Relaxed crystal structures

Tl2VBr4F2 (I4/mmm), relaxed in r2SCAN+rVV10:
{"group": "I4/mmm", "cell": {"a": 7.403, "c": 8.529}, "sites": [["Tl", "4d", 0, 0.5, 0.25], ["V", "2a", 0, 0, 0], ["Br", "8h", 0.2412, 0.2412, 0], ["F", "4e", 0, 0, 0.2062]]}

KVF3 (Pm-3m), relaxed in r2SCAN+rVV10:
{"group": "Pm-3m", "cell": {"a": 4.108}, "sites": [["K", "1b", 0.5, 0.5, 0.5], ["V", "1a", 0, 0, 0], ["F", "3d", 0.5, 0, 0]]}

NbVF6 (R-3), relaxed in r2SCAN+rVV10:
{"group": "R-3", "cell": {"a": 5.066, "c": 14.392}, "sites": [["V", "3a", 0, 0, 0], ["Nb", "3b", 0, 0, 0.5], ["F", "18f", 0.3037, -0.0334, 0.0834]]}

LiNbVF6 (P42nm), relaxed in r2SCAN+rVV10:
{"group": "P4_2nm", "cell": {"a": 4.913, "c": 8.522}, "sites": [["Li", "2a", 0, 0, 0], ["V", "2a", 0, 0, 0.3502], ["Nb", "2a", 0, 0, 0.6511], ["F", "4c", 0.2682, 0.2682, 0.9971], ["F", "4c", 0.293, 0.293, 0.3291], ["F", "4c", 0.2981, 0.2981, 0.6694]]}

Rb2Ba2V3F12 (R-3), relaxed in r2SCAN+rVV10:
{"group": "R-3", "cell": {"a": 5.887, "c": 28.791}, "sites": [["V", "3a", 0, 0, 0], ["V", "6c", 0, 0, 0.0866], ["Ba", "6c", 0, 0, 0.2072], ["Rb", "6c", 0, 0, 0.3772], ["F", "18f", 0.8188, 0.1461, 0.043], ["F", "18f", 0.196, 0.8855, 0.1276]]}

RbVF3 (R-3m), relaxed in r2SCAN+rVV10:
{"group": "R-3m", "cell": {"a": 5.955, "c": 22.106}, "sites": [["Rb", "3a", 0, 0, 0], ["Rb", "6c", 0, 0, 0.2153], ["V", "3b", 0, 0, 0.5], ["V", "6c", 0, 0, 0.3832], ["F", "9e", 0.5, 0, 0], ["F", "18h", 0.1761, 0.8239, 0.1089]]}

Cs2Ba2V3F12 (P-3), relaxed in r2SCAN+rVV10:
{"group": "P-3", "cell": {"a": 6.069, "c": 9.208}, "sites": [["V", "1a", 0, 0, 0], ["V", "2c", 0, 0, 0.2907], ["Cs", "2d", "1/3", "2/3", 0.1201], ["Ba", "2d", "1/3", "2/3", 0.6118], ["F", "6g", 0.8309, 0.1382, 0.144], ["F", "6g", 0.2212, 0.876, 0.3876]]}

Rb2Ba2V3F12 (P-3), relaxed in r2SCAN+rVV10:
{"group": "P-3", "cell": {"a": 5.928, "c": 9.123}, "sites": [["V", "1a", 0, 0, 0], ["V", "2c", 0, 0, 0.2815], ["Rb", "2d", "1/3", "2/3", 0.1225], ["Ba", "2d", "1/3", "2/3", 0.6153], ["F", "6g", 0.8228, 0.1447, 0.1378], ["F", "6g", 0.2074, 0.8593, 0.3821]]}

Rb2Ra2V3F12 (P-3m1), relaxed in r2SCAN+rVV10:
{"group": "P-3m1", "cell": {"a": 5.948, "c": 9.339}, "sites": [["Rb", "2d", "1/3", "2/3", 0.1219], ["Ra", "2d", "1/3", "2/3", 0.6169], ["V", "1a", 0, 0, 0], ["V", "2c", 0, 0, 0.2748], ["F", "6i", 0.1605, 0.8395, 0.8657], ["F", "6i", 0.172, 0.828, 0.3779]]}

K2Ra2V3F12 (P-3m1), relaxed in r2SCAN+rVV10:
{"group": "P-3m1", "cell": {"a": 5.893, "c": 9.254}, "sites": [["K", "2d", "1/3", "2/3", 0.1237], ["Ra", "2d", "1/3", "2/3", 0.6188], ["V", "1a", 0, 0, 0], ["V", "2c", 0, 0, 0.2708], ["F", "6i", 0.1639, 0.8361, 0.869], ["F", "6i", 0.1731, 0.8269, 0.3742]]}

Cs2Ra2V3F12 (R-3), relaxed in r2SCAN+rVV10:
{"group": "R-3", "cell": {"a": 6.072, "c": 29.431}, "sites": [["V", "3a", 0, 0, 0], ["V", "6c", 0, 0, 0.0871], ["Ra", "6c", 0, 0, 0.2074], ["Cs", "6c", 0, 0, 0.3773], ["F", "18f", 0.8344, 0.1486, 0.0434], ["F", "18f", 0.1822, 0.8801, 0.1278]]}

K2Ba2V3F12 (P3), relaxed in r2SCAN+rVV10:
{"group": "P3", "cell": {"a": 5.802, "c": 9.354}, "sites": [["Ba", "1a", 0, 0, 0.003], ["Ba", "1c", "2/3", "1/3", 0.778], ["K", "1b", "1/3", "2/3", 0.2506], ["K", "1a", 0, 0, 0.5207], ["V", "1c", "2/3", "1/3", 0.144], ["V", "1c", "2/3", "1/3", 0.4057], ["V", "1b", "1/3", "2/3", 0.659], ["F", "3d", 0.5389, 0.5239, 0.0177], ["F", "3d", 0.8058, 0.1392, 0.2738], ["F", "3d", 0.529, 0.524, 0.5317], ["F", "3d", 0.1283, 0.8093, 0.7693]]}

K2Ra2V3F12 (P3m1), relaxed in r2SCAN+rVV10:
{"group": "P3m1", "cell": {"a": 5.824, "c": 9.537}, "sites": [["K", "1a", 0, 0, 0], ["K", "1b", "1/3", "2/3", 0.2629], ["Ra", "1a", 0, 0, 0.5114], ["Ra", "1c", "2/3", "1/3", 0.7418], ["V", "1b", "1/3", "2/3", 0.8658], ["V", "1c", "2/3", "1/3", 0.1145], ["V", "1c", "2/3", "1/3", 0.3721], ["F", "3d", 0.1614, 0.8386, 0.7538], ["F", "3d", 0.5011, 0.4989, 0.9926], ["F", "3d", 0.5065, 0.4935, 0.4959], ["F", "3d", 0.833, 0.167, 0.2437]]}

K2Ra2V3F12 (P3m1), relaxed in r2SCAN+U:
{"group": "P3m1", "cell": {"a": 5.863, "c": 9.754}, "sites": [["K", "1a", 0, 0, 0], ["K", "1b", "1/3", "2/3", 0.2726], ["Ra", "1a", 0, 0, 0.52], ["Ra", "1c", "2/3", "1/3", 0.7435], ["V", "1b", "1/3", "2/3", 0.8666], ["V", "1c", "2/3", "1/3", 0.1118], ["V", "1c", "2/3", "1/3", 0.3778], ["F", "3d", 0.1617, 0.8383, 0.7557], ["F", "3d", 0.5025, 0.4975, 0.9895], ["F", "3d", 0.5075, 0.4925, 0.5012], ["F", "3d", 0.8281, 0.1719, 0.2452]]}

K2Ra2V3F12 (R-3m), relaxed in r2SCAN+rVV10:
{"group": "R-3m", "cell": {"a": 5.84, "c": 28.05}, "sites": [["V", "3a", 0, 0, 0], ["V", "6c", 0, 0, 0.4181], ["K", "6c", 0, 0, 0.2891], ["Ra", "6c", 0, 0, 0.1303], ["F", "18h", 0.5018, 0.4982, 0.2908], ["F", "18h", 0.5047, 0.4953, 0.1231]]}

K2Ra2V3F12 (I4/mmm), relaxed in r2SCAN+rVV10:
{"group": "I4/mmm", "cell": {"a": 4.131, "c": 33.112}, "sites": [["V", "2a", 0, 0, 0], ["V", "4e", 0, 0, 0.124], ["K", "4e", 0, 0, 0.4379], ["Ra", "4e", 0, 0, 0.3007], ["F", "4c", 0, 0.5, 0], ["F", "4e", 0, 0, 0.0619], ["F", "8g", 0, 0.5, 0.1245], ["F", "4e", 0, 0, 0.1851], ["F", "4d", 0, 0.5, 0.25]]}
